Relaxed structures from a DFT study of interstitial H near the interface of Si3N4 on Si(001)

They can include metastable forms and reference structures, such as a clean host or a free molecule. Learned potentials proposed many of the starting structures, and made any amorphous part.

A periodic cell (H19N72Si163, net moment 1 μB), relaxed in r2SCAN:
254
Lattice="11.5491 0 0 0 11.5491 0 0.5542 0.4135 28.1478" pbc="T T T"
N 6.866 3.532 0.025
Si 6.566 8.95 0.04
N 11.407 5.029 0.09
N 6.561 10.638 0.119
H 0.111 5.994 0.266
N 4.042 3.935 0.464
N 4.162 0.223 0.571
Si 9.719 0.458 0.792
Si 9.927 4.56 0.976
Si 9.722 8.469 0.969
Si 2.484 3.46 1.144
Si 5.646 3.799 1.211
Si 2.554 11.518 1.236
Si 2.82 7.725 1.325
Si 5.652 11.415 1.409
Si 5.216 7.834 1.544
Si 9.973 2.37 2.207
Si 2.131 5.664 2.343
Si 9.776 6.392 2.374
Si 5.891 5.809 2.506
Si 9.638 10.206 2.481
Si 6 1.918 2.573
Si 2.17 9.637 2.575
Si 2.271 1.805 2.702
Si 5.724 9.679 2.928
Si 8.047 2.163 3.716
Si 0.191 6.058 3.7
Si 0.201 2.149 3.779
Si 7.881 6.052 3.769
Si 0.105 9.882 3.767
Si 3.973 5.773 3.886
Si 4.152 1.931 4.049
Si 7.833 9.849 3.951
Si 3.847 9.735 4.218
Si 0.183 4.106 5.101
Si 7.94 4.078 5.11
Si 0.18 7.927 5.147
Si 0.165 0.229 5.186
Si 7.904 0.275 5.219
Si 7.864 7.888 5.241
Si 4.051 3.926 5.296
Si 3.957 7.701 5.317
Si 4.008 0.125 5.489
Si 6.03 4.026 6.547
Si 9.835 4.062 6.518
Si 9.816 0.18 6.602
Si 2.062 4.027 6.55
Si 2.036 7.848 6.622
Si 5.94 7.84 6.596
Si 9.82 7.861 6.556
Si 2.01 0.209 6.677
Si 6.022 0.196 6.671
Si 9.817 2.153 7.916
Si 5.997 5.923 7.944
Si 9.832 5.952 7.942
Si 2.039 2.156 7.979
Si 5.982 2.151 7.977
Si 2.071 5.918 7.952
Si 2.081 9.784 7.97
Si 6 9.769 7.957
Si 9.823 9.768 7.957
Si 4.008 2.163 9.288
Si 7.913 2.152 9.316
Si 0.183 5.936 9.345
Si 4.04 5.914 9.254
Si 7.901 5.947 9.311
Si 7.896 9.742 9.339
Si 4.05 9.827 9.272
Si 11.691 2.153 9.35
Si 0.185 9.743 9.361
H 2.481 7.858 9.782
Si 4.023 0.203 10.596
Si 7.893 0.186 10.602
Si 11.716 0.177 10.626
Si 3.885 7.857 10.607
Si 4.004 4.066 10.687
Si 7.883 4.067 10.716
Si 11.717 4.063 10.745
Si 7.843 7.82 10.735
Si 11.718 7.816 10.77
Si 5.952 0.229 11.922
Si 2.104 0.205 11.956
Si 5.917 4.083 12.046
Si 9.798 11.673 11.967
Si 2.111 4.082 12.102
Si 9.797 4.072 12.094
Si 5.881 7.825 12.091
Si 9.769 7.782 12.108
Si 2.081 7.827 12.194
Si 5.884 2.127 13.318
Si 9.805 2.059 13.268
Si 5.954 9.869 13.267
Si 2.146 2.102 13.355
Si 9.783 9.757 13.352
Si 2.065 9.871 13.352
Si 2.134 5.915 13.635
Si 5.866 5.914 13.558
Si 9.79 5.919 13.596
Si 7.854 2.02 14.532
Si 11.726 2.021 14.595
Si 4.04 10.026 14.583
Si 7.847 9.732 14.67
Si 11.69 9.781 14.722
Si 4.025 2.193 14.794
Si 7.799 5.846 14.919
Si 11.746 5.921 15.001
Si 4.025 5.92 15.131
Si 7.839 11.715 15.92
Si 4.117 8.22 15.979
Si 11.631 11.727 16.027
Si 4.01 0.283 16.134
Si 7.864 3.743 16.078
Si 11.712 3.785 16.102
Si 7.763 7.866 16.146
Si 11.832 7.979 16.251
Si 3.997 3.802 16.579
H 9.601 9.789 17.133
Si 9.671 0.676 17.288
Si 9.791 3.15 17.285
Si 9.733 8.3 17.309
Si 2.354 8.68 17.401
Si 6.025 11.7 17.392
Si 1.986 11.786 17.403
Si 5.904 8.53 17.47
Si 6.174 3.216 17.645
Si 1.808 3.308 17.734
N 6.071 10.132 18.187
N 2.106 10.246 18.263
N 6.284 1.549 18.456
N 1.625 1.64 18.484
N 2.768 7.434 18.553
N 5.656 7.375 18.745
H 6.38 6.664 18.804
N 9.809 3.997 18.872
N 6.654 4.335 18.944
N 1.341 4.527 18.94
H 11.581 7.179 18.908
H 6.805 10.096 18.906
N 4.022 5.099 19.436
Si 4.179 6.833 19.41
N 11.127 9.889 19.443
Si 9.922 11.154 19.404
Si 1.353 7.331 19.547
Si 9.818 8.712 19.615
Si 8.231 4.067 19.67
Si 11.335 4.248 19.758
Si 1.24 10.148 19.796
Si 0.782 1.366 20.052
N 8.744 10.075 20.125
N 10.668 0.87 20.225
Si 6.423 1.684 20.216
Si 5.375 4.301 20.188
Si 2.475 4.892 20.265
H 10.047 1.652 20.405
N 7.832 2.618 20.612
N 1.63 8.732 20.555
N 5.112 2.704 20.697
N 0.509 2.925 20.656
N 1.749 6.331 20.823
N 1.59 11.534 20.811
H 4.008 10.255 20.868
N 9.298 7.758 20.986
H 6.13 8.659 21.041
N 8.398 5.046 21.085
N 4.16 7.173 21.186
N 10.957 5.066 21.268
N 5.998 0.559 21.502
Si 2.583 7.726 21.533
H 6.524 5.794 21.604
Si 8.351 9.213 21.602
N 5.787 5.102 21.665
Si 9.601 6.148 21.681
N 6.624 9.214 21.739
N 3.098 4.373 21.813
N 3.993 10.394 21.88
Si 11.255 3.486 22.044
Si 8.306 3.586 21.992
Si 4.891 1.794 22.153
Si 4.291 5.704 22.213
Si 2.658 11.472 22.229
Si 5.705 10.569 22.29
N 3.177 1.573 22.36
N 9.791 2.774 22.379
H 11.601 8.765 22.489
Si 2.511 3.105 22.835
H 11.032 11.566 22.798
N 11.314 7.97 23.049
N 2.418 8.077 23.119
N 0.827 3.038 23.215
N 8.97 9.536 23.231
N 9.295 6.413 23.416
N 7.997 3.804 23.705
N 5.447 2.032 23.812
Si 9.824 8.081 23.83
N 2.105 10.836 23.807
N 10.899 11.52 23.808
N 8.228 0.94 23.853
Si 9.111 2.41 23.901
N 4.224 5.945 23.917
Si 1.11 7.428 23.935
N 6.057 10.82 24
N 1.362 5.785 24.089
H 4.444 7.92 24.24
Si 9.235 11.077 24.175
Si 2.676 9.245 24.32
Si 6.594 0.879 24.439
N 3.087 3.526 24.374
H 0.6 5.27 24.521
Si 8.395 5.323 24.476
Si 2.83 5.2 24.745
N 4.309 8.82 24.692
Si 11.99 2.74 24.838
Si 0.806 11.537 24.773
N 7.047 6.298 24.884
Si 5.5 5.637 25.018
N 10.283 2.507 25.07
Si 4.473 2.793 25.066
N 1.412 8.43 25.329
Si 5.565 9.768 25.285
N 1.3 1.483 25.531
N 10.104 8.393 25.554
N 5.245 4.135 25.79
N 11.951 4.081 25.901
N 8.817 10.834 25.852
N 9.119 4.883 26.008
N 11.894 10.711 26.145
N 6.583 1.006 26.184
Si 10.31 3.721 26.248
N 3.931 1.728 26.311
N 6.989 8.838 26.28
Si 11.67 9.033 26.263
Si 6.774 7.074 26.442
Si 8.826 9.222 26.353
N 2.819 5.336 26.485
N 4.755 10.577 26.52
N 5.198 6.516 26.569
Si 2.313 1.714 26.938
Si 5.043 0.631 26.998
H 4.045 10.034 26.994
Si 8.008 11.937 27.026
Si 4.447 5.06 27.07
Si 1.421 4.573 27.158
H 10.263 3.256 27.631
Si 8.59 5.084 27.678
N 7.797 6.583 27.687
Si 12.005 11.074 27.823
N 9.041 1.327 27.895
N 2.063 3.179 27.936
H 2.993 8.323 28.042
N 11.61 9.245 28.029
N 2.044 11.881 27.992
H 7.758 2.977 28.116
H 8.39 7.312 28.073
N 8.848 9.001 28.063

A periodic cell (H19N72Si163, charge +1), relaxed in r2SCAN:
254
Lattice="11.5491 0 0 0 11.5491 0 0.5542 0.4135 28.1478" pbc="T T T"
N 6.86 3.529 0.025
Si 6.56 8.949 0.03
N 11.403 5.027 0.096
N 6.557 10.637 0.119
H 0.091 6 0.25
N 4.034 3.934 0.464
N 4.154 0.222 0.569
Si 9.713 0.456 0.781
Si 9.919 4.558 0.971
Si 9.715 8.471 0.962
Si 2.477 3.454 1.137
Si 5.638 3.795 1.205
Si 2.546 11.514 1.228
Si 2.81 7.719 1.314
Si 5.643 11.41 1.403
Si 5.206 7.832 1.532
Si 9.965 2.361 2.197
Si 2.118 5.658 2.33
Si 9.764 6.394 2.367
Si 5.88 5.807 2.495
Si 9.627 10.206 2.476
Si 5.991 1.911 2.565
Si 2.157 9.63 2.564
Si 2.261 1.797 2.695
Si 5.711 9.673 2.92
Si 8.04 2.147 3.703
Si 0.178 6.054 3.688
Si 0.19 2.131 3.769
Si 7.867 6.05 3.759
Si 0.094 9.877 3.757
Si 3.96 5.766 3.871
Si 7.819 9.843 3.942
Si 4.143 1.917 4.04
Si 3.833 9.73 4.207
Si 0.158 4.095 5.076
Si 7.94 4.066 5.082
Si 0.159 7.922 5.133
Si 0.157 0.215 5.185
Si 7.889 0.264 5.215
Si 7.848 7.884 5.234
Si 4.04 3.916 5.276
Si 3.943 7.692 5.3
Si 3.998 0.114 5.485
Si 2.037 3.987 6.513
Si 6.032 3.989 6.509
Si 9.821 4.055 6.507
Si 9.803 7.859 6.548
Si 9.802 0.177 6.592
Si 2.022 7.847 6.598
Si 5.916 7.839 6.585
Si 2.006 0.191 6.679
Si 6.006 0.175 6.673
Si 9.804 2.149 7.907
Si 1.982 5.894 7.887
Si 6.021 5.896 7.888
Si 9.805 5.949 7.928
Si 9.798 9.769 7.944
Si 2.021 2.142 7.977
Si 5.978 2.137 7.969
Si 2.049 9.76 7.976
Si 5.974 9.75 7.975
Si 3.999 5.649 9.05
Si 7.905 2.15 9.311
Si 4 2.165 9.273
Si 11.674 2.151 9.344
Si 7.885 5.941 9.317
Si 11.697 5.925 9.343
Si 7.882 9.749 9.34
Si 4.012 9.866 9.29
Si 11.702 9.755 9.352
H 3.98 7.04 9.816
Si 4.008 0.238 10.614
Si 7.886 0.191 10.604
Si 11.703 0.183 10.628
Si 3.99 4.036 10.72
Si 7.879 4.061 10.715
Si 11.7 4.056 10.743
Si 7.872 7.827 10.729
Si 11.712 7.826 10.736
Si 4.007 8.17 10.934
Si 5.95 0.245 11.927
Si 2.086 0.227 11.963
Si 9.789 11.678 11.971
Si 2.083 4.093 12.108
Si 5.924 4.097 12.052
Si 9.788 4.074 12.099
Si 9.789 7.784 12.114
Si 5.97 7.846 12.161
Si 2.05 7.856 12.185
Si 5.875 2.14 13.327
Si 9.798 2.063 13.273
Si 5.977 9.91 13.308
Si 2.135 2.117 13.368
Si 9.786 9.765 13.355
Si 2.05 9.899 13.366
Si 2.133 5.933 13.628
Si 5.87 5.911 13.585
Si 9.794 5.921 13.6
Si 7.849 2.031 14.537
Si 11.715 2.034 14.604
Si 4.036 10.037 14.591
Si 7.867 9.753 14.697
Si 11.681 9.796 14.737
Si 4.017 2.206 14.801
Si 7.808 5.853 14.933
Si 11.748 5.934 15.002
Si 4.018 5.934 15.14
Si 7.847 11.735 15.935
Si 4.115 8.232 15.986
Si 11.626 11.742 16.038
Si 4.006 0.295 16.14
Si 7.864 3.75 16.085
Si 11.713 3.799 16.106
Si 7.765 7.875 16.156
Si 11.831 7.989 16.258
Si 3.992 3.812 16.59
H 9.603 9.798 17.13
Si 9.672 0.695 17.303
Si 9.793 3.166 17.292
Si 9.733 8.311 17.319
Si 2.352 8.69 17.407
Si 6.025 11.71 17.397
Si 1.983 11.797 17.41
Si 5.903 8.539 17.476
Si 6.172 3.226 17.652
Si 1.804 3.317 17.741
N 6.071 10.142 18.187
N 2.103 10.256 18.263
N 1.623 1.65 18.486
N 6.281 1.56 18.456
N 2.765 7.44 18.55
N 5.651 7.38 18.742
H 6.381 6.676 18.815
N 9.806 4.011 18.874
N 6.651 4.345 18.945
N 1.337 4.537 18.94
H 11.58 7.186 18.905
H 6.795 10.106 18.916
N 4.018 5.104 19.434
Si 4.176 6.838 19.412
N 11.125 9.899 19.444
Si 9.921 11.164 19.418
Si 1.35 7.337 19.547
Si 9.816 8.722 19.624
Si 8.228 4.077 19.674
Si 11.332 4.259 19.762
Si 1.238 10.157 19.8
Si 0.781 1.376 20.059
N 8.742 10.084 20.13
N 10.667 0.88 20.234
Si 6.421 1.692 20.22
Si 5.371 4.308 20.191
Si 2.472 4.898 20.268
H 10.046 1.66 20.422
N 7.83 2.626 20.611
N 1.63 8.739 20.553
N 5.109 2.71 20.698
N 0.508 2.936 20.658
N 1.747 6.338 20.822
N 1.589 11.542 20.811
H 4.005 10.264 20.867
N 9.293 7.764 20.987
N 8.394 5.054 21.088
H 6.12 8.653 21.052
N 4.158 7.179 21.185
N 10.954 5.075 21.271
N 5.995 0.564 21.502
Si 2.581 7.733 21.533
H 6.522 5.799 21.606
Si 8.344 9.217 21.606
N 5.784 5.109 21.667
Si 9.598 6.155 21.685
N 6.619 9.218 21.739
N 3.095 4.378 21.813
N 3.989 10.399 21.88
Si 11.251 3.494 22.047
Si 8.302 3.593 21.994
Si 4.887 1.799 22.154
Si 4.288 5.71 22.216
Si 2.656 11.477 22.232
Si 5.701 10.574 22.29
N 3.173 1.579 22.36
N 9.787 2.781 22.379
H 11.596 8.775 22.496
Si 2.508 3.11 22.836
H 11.026 11.573 22.796
N 11.309 7.974 23.047
N 2.414 8.081 23.118
N 0.823 3.042 23.215
N 8.965 9.54 23.233
N 9.291 6.418 23.418
N 7.992 3.809 23.706
N 5.443 2.036 23.812
Si 9.82 8.084 23.83
N 2.101 10.84 23.807
N 10.894 11.524 23.806
N 8.224 0.944 23.852
Si 9.106 2.414 23.901
N 4.219 5.95 23.919
Si 1.105 7.43 23.933
N 6.053 10.825 23.999
N 1.357 5.788 24.087
H 4.439 7.923 24.238
Si 9.23 11.082 24.174
Si 2.672 9.248 24.32
Si 6.589 0.883 24.438
N 3.083 3.53 24.375
H 0.594 5.274 24.517
Si 8.39 5.327 24.476
Si 2.824 5.204 24.745
N 4.305 8.822 24.691
Si 11.984 2.743 24.838
Si 0.8 11.539 24.77
N 7.042 6.301 24.885
Si 5.495 5.64 25.018
N 10.277 2.51 25.071
Si 4.468 2.797 25.066
N 1.409 8.431 25.329
Si 5.56 9.771 25.282
N 1.293 1.485 25.531
N 10.1 8.394 25.554
N 5.24 4.138 25.792
N 11.946 4.085 25.899
N 8.812 10.837 25.852
N 9.114 4.887 26.009
N 11.887 10.712 26.142
N 6.577 1.008 26.184
Si 10.306 3.724 26.246
N 3.925 1.731 26.311
N 6.986 8.84 26.281
Si 11.666 9.034 26.259
Si 8.823 9.225 26.349
Si 6.769 7.075 26.442
N 2.812 5.338 26.487
N 4.752 10.577 26.521
N 5.193 6.519 26.572
Si 2.306 1.716 26.933
Si 5.036 0.633 26.993
H 4.034 10.038 26.985
Si 8.001 11.938 27.023
Si 4.44 5.063 27.068
Si 1.415 4.575 27.156
H 10.261 3.262 27.632
Si 8.581 5.084 27.675
N 7.788 6.584 27.692
Si 11.999 11.073 27.817
N 9.031 1.331 27.894
N 2.053 3.179 27.936
H 2.979 8.318 28.033
N 11.606 9.246 28.028
N 2.036 11.881 27.989
H 7.753 2.975 28.112
H 8.389 7.312 28.068
N 8.843 9.001 28.061

A periodic cell (H19N72Si163, charge +1), relaxed in r2SCAN:
254
Lattice="11.5491 0 0 0 11.5491 0 0.5542 0.4135 28.1478" pbc="T T T"
N 6.86 3.537 0.03
Si 6.56 8.959 0.034
N 11.404 5.034 0.096
N 6.561 10.647 0.122
H 0.094 6.006 0.251
N 4.035 3.942 0.466
N 4.158 0.234 0.573
Si 9.713 0.472 0.786
Si 9.92 4.567 0.972
Si 9.714 8.481 0.967
Si 2.478 3.464 1.14
Si 5.638 3.806 1.21
Si 2.55 11.526 1.231
Si 2.81 7.732 1.319
Si 5.648 11.423 1.406
Si 5.207 7.845 1.538
Si 9.965 2.381 2.21
Si 2.118 5.669 2.332
Si 9.764 6.398 2.369
Si 5.88 5.818 2.499
Si 9.622 10.227 2.47
Si 5.991 1.925 2.572
Si 2.159 9.645 2.567
Si 2.263 1.811 2.701
Si 5.714 9.688 2.922
Si 8.035 2.17 3.718
Si 0.178 6.064 3.69
Si 0.089 9.907 3.746
Si 0.197 2.158 3.782
Si 7.867 6.057 3.763
Si 3.959 5.783 3.874
Si 7.822 9.864 3.941
Si 4.143 1.937 4.048
Si 3.836 9.75 4.208
Si 0.175 4.118 5.104
Si 7.927 4.086 5.11
Si 0.14 7.95 5.107
Si 0.157 0.235 5.188
Si 7.89 0.28 5.221
Si 7.858 7.9 5.221
Si 4.04 3.937 5.286
Si 3.942 7.713 5.299
Si 3.999 0.133 5.49
Si 6.009 4.027 6.546
Si 9.823 4.065 6.515
Si 9.804 7.87 6.548
Si 9.804 0.185 6.596
Si 2.063 4.041 6.553
Si 1.994 7.903 6.56
Si 5.932 7.871 6.567
Si 2.006 0.221 6.682
Si 6.007 0.195 6.678
Si 9.808 2.156 7.912
Si 1.99 5.988 7.885
Si 6.02 5.951 7.908
Si 9.814 5.956 7.931
Si 9.799 9.776 7.947
Si 2.023 2.168 7.99
Si 5.982 2.152 7.983
Si 2.051 9.786 7.969
Si 5.972 9.765 7.971
Si 4.004 6.249 9.07
Si 4.003 2.068 9.283
Si 7.911 2.145 9.318
Si 11.708 5.946 9.346
Si 7.896 5.962 9.321
Si 7.881 9.744 9.339
Si 4.011 9.767 9.291
Si 11.675 2.147 9.353
Si 11.706 9.751 9.351
H 3.752 4.865 9.792
Si 7.887 0.183 10.607
Si 11.705 0.174 10.632
Si 4.008 11.688 10.619
Si 7.892 4.066 10.704
Si 11.709 4.059 10.736
Si 7.872 7.83 10.745
Si 4.006 7.882 10.743
Si 11.713 7.828 10.751
Si 3.993 3.765 10.909
Si 5.949 0.215 11.93
Si 2.087 0.188 11.968
Si 9.79 11.67 11.974
Si 5.968 4.094 12.089
Si 9.796 4.077 12.1
Si 2.092 7.823 12.137
Si 5.928 7.83 12.114
Si 9.79 7.787 12.12
Si 2.047 4.054 12.171
Si 5.875 2.11 13.335
Si 9.798 2.058 13.268
Si 2.062 9.847 13.35
Si 5.972 9.87 13.294
Si 2.125 2.063 13.397
Si 9.788 9.76 13.366
Si 2.136 5.935 13.633
Si 5.873 5.928 13.589
Si 9.797 5.922 13.603
Si 7.854 2.017 14.541
Si 11.701 2.009 14.62
Si 4.039 10.02 14.584
Si 7.859 9.734 14.691
Si 11.695 9.773 14.73
Si 4.018 2.192 14.813
Si 7.81 5.846 14.936
Si 11.75 5.925 15.007
Si 4.02 5.926 15.145
Si 7.844 11.716 15.933
Si 4.117 8.226 15.991
Si 11.625 11.715 16.044
Si 4.008 0.276 16.142
Si 7.864 3.74 16.085
Si 11.715 3.787 16.108
Si 7.768 7.866 16.162
Si 11.832 7.978 16.263
Si 3.993 3.805 16.595
H 9.606 9.788 17.134
Si 9.67 0.679 17.303
Si 9.794 3.154 17.293
Si 9.735 8.302 17.324
Si 2.353 8.683 17.412
Si 6.026 11.7 17.401
Si 1.983 11.788 17.413
Si 5.906 8.531 17.481
Si 6.174 3.217 17.654
Si 1.805 3.309 17.745
N 6.075 10.133 18.192
N 2.104 10.249 18.269
N 1.623 1.642 18.488
N 6.283 1.551 18.459
N 2.766 7.434 18.556
N 5.653 7.374 18.747
H 6.382 6.668 18.819
N 9.807 4.002 18.875
N 6.653 4.338 18.946
N 1.339 4.531 18.942
H 11.581 7.18 18.91
H 6.801 10.098 18.92
N 4.019 5.1 19.436
Si 4.177 6.833 19.416
N 11.124 9.894 19.449
Si 9.919 11.158 19.421
Si 1.351 7.333 19.553
Si 9.816 8.718 19.628
Si 8.229 4.071 19.676
Si 11.333 4.253 19.763
Si 1.238 10.151 19.805
Si 0.78 1.37 20.061
N 8.741 10.08 20.134
N 10.666 0.877 20.233
Si 6.422 1.687 20.223
Si 5.372 4.303 20.192
Si 2.474 4.894 20.271
H 10.045 1.657 20.421
N 7.83 2.622 20.614
N 1.63 8.734 20.558
N 5.109 2.705 20.698
N 0.508 2.931 20.66
N 1.748 6.333 20.827
N 1.588 11.538 20.816
H 4.006 10.26 20.872
N 9.293 7.762 20.992
N 8.396 5.051 21.089
H 6.12 8.65 21.06
N 4.159 7.176 21.188
N 10.955 5.072 21.271
N 5.996 0.562 21.506
Si 2.582 7.729 21.539
H 6.525 5.795 21.606
Si 8.344 9.215 21.611
N 5.786 5.105 21.667
Si 9.598 6.152 21.687
N 6.619 9.215 21.745
N 3.098 4.375 21.816
N 3.99 10.398 21.884
Si 11.252 3.492 22.049
Si 8.303 3.591 21.997
Si 4.888 1.797 22.156
Si 4.291 5.707 22.218
Si 2.657 11.475 22.236
Si 5.701 10.573 22.295
N 3.174 1.578 22.363
N 9.788 2.779 22.382
H 11.598 8.776 22.5
Si 2.509 3.109 22.839
H 11.029 11.572 22.8
N 11.311 7.975 23.052
N 2.415 8.082 23.123
N 0.825 3.043 23.218
N 8.967 9.54 23.237
N 9.294 6.418 23.421
N 7.994 3.81 23.709
N 5.444 2.038 23.813
Si 9.822 8.085 23.834
N 2.102 10.841 23.811
N 10.896 11.526 23.81
N 8.225 0.945 23.855
Si 9.108 2.415 23.905
N 4.221 5.951 23.92
Si 1.107 7.432 23.938
N 6.053 10.826 24.003
N 1.359 5.79 24.089
H 4.44 7.926 24.246
Si 9.232 11.084 24.178
Si 2.672 9.25 24.325
Si 6.59 0.885 24.44
N 3.084 3.532 24.378
H 0.596 5.274 24.517
Si 8.392 5.328 24.479
Si 2.826 5.206 24.746
N 4.306 8.825 24.698
Si 11.985 2.746 24.841
Si 0.802 11.543 24.774
N 7.045 6.305 24.887
Si 5.498 5.644 25.02
N 10.278 2.513 25.075
Si 4.471 2.8 25.067
N 1.409 8.434 25.334
Si 5.561 9.774 25.288
N 1.295 1.488 25.533
N 10.101 8.398 25.559
N 5.242 4.142 25.794
N 11.947 4.088 25.901
N 8.815 10.843 25.857
N 9.114 4.888 26.013
N 11.89 10.717 26.147
N 6.579 1.013 26.185
N 3.927 1.735 26.313
Si 10.307 3.727 26.25
N 6.986 8.845 26.285
Si 11.666 9.038 26.265
Si 6.77 7.08 26.444
Si 8.824 9.23 26.354
N 2.814 5.343 26.487
N 4.755 10.582 26.527
N 5.194 6.524 26.573
Si 2.308 1.722 26.936
Si 8.005 0.397 27.026
Si 5.04 0.639 26.997
H 4.032 10.046 26.989
Si 4.442 5.068 27.07
Si 1.416 4.581 27.157
H 10.268 3.27 27.638
Si 8.581 5.09 27.678
N 7.789 6.59 27.695
Si 12.001 11.082 27.822
N 9.033 1.344 27.894
N 2.055 3.186 27.938
H 2.981 8.329 28.037
N 11.606 9.254 28.033
N 2.039 11.889 27.993
H 7.753 2.982 28.118
H 8.388 7.319 28.072
N 8.843 9.007 28.065
